Relaxed crystal structures

Pd9Si2 (Pnma), relaxed in r2SCAN:
{"group": "Pnma", "cell": {"a": 9.073, "b": 7.464, "c": 9.455}, "sites": [["Pd", "4c", 0.0503, 0.25, 0.1641], ["Pd", "4c", 0.0591, 0.25, 0.4694], ["Pd", "4c", 0.3506, 0.25, 0.5679], ["Pd", "8d", 0.1016, 0.566, 0.3191], ["Pd", "8d", 0.1126, 0.0574, 0.9062], ["Pd", "8d", 0.1826, 0.5588, 0.6229], ["Si", "4c", 0.1294, 0.25, 0.7114], ["Si", "4c", 0.2733, 0.25, 0.3217]]}

FeCo3Si8 (Pm-3m), relaxed in r2SCAN:
{"group": "Pm-3m", "cell": {"a": 5.323}, "sites": [["Fe", "1a", 0, 0, 0], ["Co", "3c", 0, 0.5, 0.5], ["Si", "8g", 0.2496, 0.2496, 0.2496]]}

FeNiSi4 (P4/mmm), relaxed in r2SCAN:
{"group": "P4/mmm", "cell": {"a": 3.774, "c": 5.368}, "sites": [["Fe", "1a", 0, 0, 0], ["Ni", "1d", 0.5, 0.5, 0.5], ["Si", "4i", 0, 0.5, 0.2439]]}

NiPtSi (P-62m), relaxed in r2SCAN:
{"group": "P-62m", "cell": {"a": 6.155, "c": 3.454}, "sites": [["Ni", "3f", 0.2584, 0, 0], ["Pt", "3g", 0.6085, 0, 0.5], ["Si", "2c", "1/3", "2/3", 0], ["Si", "1b", 0, 0, 0.5]]}

MnNi3Si8 (Pm-3m), relaxed in r2SCAN:
{"group": "Pm-3m", "cell": {"a": 5.386}, "sites": [["Mn", "1a", 0, 0, 0], ["Ni", "3c", 0, 0.5, 0.5], ["Si", "8g", 0.2496, 0.2496, 0.2496]]}

FeNiSi4 (I41/amd), relaxed in r2SCAN:
{"group": "I4_1/amd", "origin": 1, "cell": {"a": 5.341, "c": 10.724}, "sites": [["Fe", "4a", 0, 0, 0], ["Ni", "4b", 0, 0, 0.5], ["Si", "16f", 0.2445, 0.25, 0.125]]}

FeNiSi4 (P4/mmm), relaxed in r2SCAN:
{"group": "P4/mmm", "cell": {"a": 2.729, "c": 10.169}, "sites": [["Fe", "1a", 0, 0, 0], ["Ni", "1b", 0, 0, 0.5], ["Si", "2h", 0.5, 0.5, 0.1316], ["Si", "2h", 0.5, 0.5, 0.3614]]}
